Relaxed surfaces of NaCa3Gd4Ti3NbTa4O28 (P1)

Miller indices refer to the conventional cell with roughly a = 7.7 Å, b = 13.1 Å, c = 5.4 Å, alpha = 90.0°, beta = 90.0°, gamma = 98.5°. A slab's termination, or an adsorbate's site, needn't be the most stable one. Unless it was free, the lattice is the bulk crystal's, which may come from another functional.

A (010) slab (3 Ca, 4 Gd, 1 Na, 1 Nb, 28 O, 4 Ta and 3 Ti atoms), relaxed in r2SCAN with the first 16 atoms held:
44
Lattice="5.39 0 0 -0.0095 7.6651 0 0 0 26.9643" pbc="T T F"
O 1.93 0.009 11.904
Ti 1.611 1.955 11.976
Ca 4.25 3.743 12.079
Nb 1.576 5.793 12.091
O 1.115 3.83 12.233
Ca 4.294 0.055 12.501
O 3.004 2.157 13.164
O 3.112 5.489 13.191
O 0.335 1.669 13.742
O 0.415 6.032 13.685
Ca 1.61 3.719 14.533
O 3.858 7.658 14.743
Na 1.59 0.044 14.91
O 4.637 3.868 14.877
Ti 4.361 1.748 15.016
Ti 4.336 5.681 14.978
O 3.064 2.118 7.847
O 3.059 5.541 7.841
Gd 2 7.664 7.921
O 0.475 1.577 8.256
O 0.466 6.09 8.273
Gd 1.732 3.828 8.754
Ta 4.34 1.877 9.31
Ta 4.319 5.77 9.31
O 4.819 3.831 9.374
O 3.673 7.661 9.372
O 2.617 2.445 10.424
O 2.602 5.219 10.42
O 5.201 1.683 11.041
O 5.18 5.995 11.05
O 2.596 5.443 15.846
O 2.63 2.173 15.913
O 5.38 1.383 16.529
O 5.352 6.184 16.485
O 1.08 3.789 17.518
Ta 1.755 1.899 17.625
Ta 1.729 5.684 17.571
O 2.204 7.625 17.561
Gd 4.517 7.612 18.176
O 3.252 5.365 18.623
O 3.257 2.204 18.698
Gd 4.801 3.792 18.97
O 0.464 1.681 19.079
O 0.461 5.909 19.051

A (1-10) slab (6 Ca, 8 Gd, 2 Na, 2 Nb, 56 O, 8 Ta and 6 Ti atoms), relaxed in r2SCAN with the first 37 atoms held:
88
Lattice="5.39 0 0 -0.0883 14.2573 0 0 0 29.6161" pbc="T T F"
O 2.489 2.982 12.073
O 0.378 7.479 12.307
O 5.099 2.085 12.532
Na 1.404 12.148 12.53
O 3.682 12.322 12.55
Ta 4.128 3.708 12.933
O 3.069 7.945 12.975
O 5.13 10.033 13.112
Ta 1.498 8.976 13.196
O 2.964 5.239 13.379
Ca 4.196 0.091 13.51
O 0.228 4.807 13.63
O 1.833 0.657 13.707
Ti 4.175 11.365 14.047
O 2.4 10.396 14.09
Gd 4.486 6.764 14.277
O 0.149 12.563 14.488
O 3.604 2.997 14.708
O 0.905 8.183 14.908
O 2.818 12.897 15.167
Gd 1.79 4.465 15.366
Ti 1.425 14.065 15.46
O 5.074 0.721 15.557
O 2.915 6.399 15.995
O 4.451 10.639 16.044
Ca 1.424 11.014 16.046
O 0.265 5.942 16.254
Ta 4.186 2.215 16.413
O 2.484 1.07 16.508
O 0.405 3.185 16.607
Ta 1.428 7.518 16.714
O 2.412 9.112 17.07
O 0.929 13.076 17.073
Ca 4.064 13.251 17.055
O 3.089 3.681 17.3
O 5.136 8.215 17.49
Ti 4.15 9.818 17.663
O 3.52 6.156 7.726
O 2.289 1.817 7.952
O 5.03 3.733 8.396
Gd 1.931 7.523 8.529
Ti 1.371 3.065 8.74
O 2.942 9.438 9.008
O 4.552 13.976 9.149
Ca 1.446 14.166 9.061
Ta 4.201 5.32 9.226
O 0.392 9.045 9.323
O 0.453 6.22 9.538
O 2.538 4.185 9.597
O 2.468 12.206 9.683
Ta 1.561 10.506 9.816
Ca 4.027 2.041 9.942
O 0.882 1.95 10.09
O 3.121 6.778 10.292
O 5.265 11.438 10.315
Ti 4.174 12.959 10.551
Gd 4.211 8.73 11.042
O 2.938 0.359 11.108
O 4.714 4.436 11.156
O 2.097 9.926 11.489
O 0.234 13.961 11.544
Gd 1.439 5.478 11.6
Nb 1.447 1.234 11.981
O 4.778 1.276 18.136
Gd 4.1 5.737 18.06
O 2.904 11.516 18.108
O 1.951 6.719 18.44
O 0.164 10.869 18.596
Gd 1.512 2.566 18.701
Nb 1.485 12.363 19.053
O 2.518 14.073 19.118
O 0.257 4.374 19.286
O 3.531 9.26 19.496
Na 1.272 9.031 19.574
Ta 4.258 0.69 19.834
O 2.923 4.767 19.941
O 5.092 6.883 20.002
O 5.056 13.25 19.959
Ta 1.394 5.856 20.392
O 3.033 2.027 20.452
O 0.224 1.825 20.585
Ca 4.199 11.159 20.63
O 1.953 11.677 20.662
Ti 3.952 8.12 20.826
Gd 4.481 3.687 21.094
O 2.303 7.298 21.238
O 4.728 9.284 21.817
O 0.745 4.962 21.871
